Relaxed structures: Im-3m Fe(100) on Fm-3m LaTe(100)

5 cells of Fe(100) on 2 of LaTe(100), with [012] along [001]; the film is strained by +1.3% and +1.3% in the plane and −1.4% along its normal. The learned potential PET-MAD placed the film on the substrate, for up to three pairs of terminations. DFT then relaxed up to 6 Å on each side of the interface, with the rest of the substrate held and the rest of the film rigid, and the same atoms of each slab alone.

The interface (Fe45La8Te8), relaxed in r2SCAN+rVV10:
61
Lattice="4.5725 4.5725 0 -4.5725 4.5725 0 0 0 38.4" pbc="T T F"
Te -4.557 4.565 7.49
Te 0.015 4.565 7.49
La -2.271 2.28 7.902
La -2.271 6.853 7.902
La -4.565 4.566 10.822
La 0.008 4.566 10.822
Te -2.278 2.281 10.977
Te -2.278 6.853 10.977
La -2.282 2.288 14.113
Te 0.005 4.574 14.127
La -2.282 6.861 14.113
Te -4.569 4.574 14.204
Te -2.281 2.299 17.312
Te 2.293 2.297 17.313
La 0.007 4.584 17.446
La 0.005 0.012 17.592
Fe 0.99 2.571 19.75
Fe -2.012 3.604 19.75
Fe 2.022 5.568 19.75
Fe -0.974 6.605 19.75
Fe 0.008 0.018 19.971
Fe 0.008 4.592 21.015
Fe -0.885 1.89 21.19
Fe 2.709 3.698 21.19
Fe -2.693 5.484 21.191
Fe 0.901 7.292 21.191
Fe 0.008 0.019 22.606
Fe 0.921 2.781 22.565
Fe -1.803 3.677 22.565
Fe 1.818 5.504 22.566
Fe -0.906 6.402 22.566
Fe -0.91 1.85 23.982
Fe 2.749 3.674 23.982
Fe 0.008 4.591 23.972
Fe -2.734 5.509 23.982
Fe 0.925 7.332 23.982
Fe 0.008 0.019 25.378
Fe 0.922 2.762 25.378
Fe -1.821 3.677 25.378
Fe 1.837 5.506 25.378
Fe -0.907 6.42 25.378
Fe -0.907 1.848 26.785
Fe 2.751 3.677 26.785
Fe 0.008 4.591 26.785
Fe -2.736 5.506 26.785
Fe 0.922 7.335 26.785
Fe 0.008 0.019 28.192
Fe 0.922 2.762 28.192
Fe -1.821 3.677 28.192
Fe 1.837 5.506 28.192
Fe -0.907 6.42 28.192
Fe -0.907 1.848 29.6
Fe 2.751 3.677 29.6
Fe 0.008 4.591 29.6
Fe -2.736 5.506 29.6
Fe 0.922 7.335 29.6
Fe 0.008 0.019 31.007
Fe 0.922 2.762 31.007
Fe -1.821 3.677 31.007
Fe 1.837 5.506 31.007
Fe -0.907 6.42 31.007

The strained slab of Im-3m Fe(100) alone (Fe45), relaxed in r2SCAN+rVV10:
45
Lattice="4.5725 4.5725 0 -4.5725 4.5725 0 0 0 25.6" pbc="T T F"
Fe 0.008 0.02 7.235
Fe 0.922 2.764 7.235
Fe -1.821 3.678 7.235
Fe 1.837 5.507 7.235
Fe -0.906 6.422 7.235
Fe -0.906 1.849 8.549
Fe 2.751 3.678 8.549
Fe 0.008 4.593 8.549
Fe -2.736 5.507 8.549
Fe 0.922 7.336 8.549
Fe 0.008 0.02 9.989
Fe 0.922 2.764 9.989
Fe -1.821 3.678 9.989
Fe 1.837 5.507 9.989
Fe -0.907 6.422 9.989
Fe -0.907 1.849 11.396
Fe 2.751 3.678 11.396
Fe 0.008 4.593 11.396
Fe -2.736 5.507 11.396
Fe 0.922 7.336 11.396
Fe 0.008 0.02 12.8
Fe 0.922 2.764 12.8
Fe -1.821 3.678 12.8
Fe 1.837 5.507 12.8
Fe -0.907 6.422 12.8
Fe -0.907 1.849 14.207
Fe 2.751 3.678 14.207
Fe 0.008 4.593 14.207
Fe -2.736 5.507 14.207
Fe 0.922 7.336 14.207
Fe 0.008 0.02 15.614
Fe 0.922 2.764 15.614
Fe -1.821 3.678 15.614
Fe 1.837 5.507 15.614
Fe -0.907 6.422 15.614
Fe -0.907 1.849 17.021
Fe 2.751 3.678 17.021
Fe 0.008 4.593 17.021
Fe -2.736 5.507 17.021
Fe 0.922 7.336 17.021
Fe 0.008 0.02 18.429
Fe 0.922 2.764 18.429
Fe -1.821 3.678 18.429
Fe 1.837 5.507 18.429
Fe -0.907 6.422 18.429
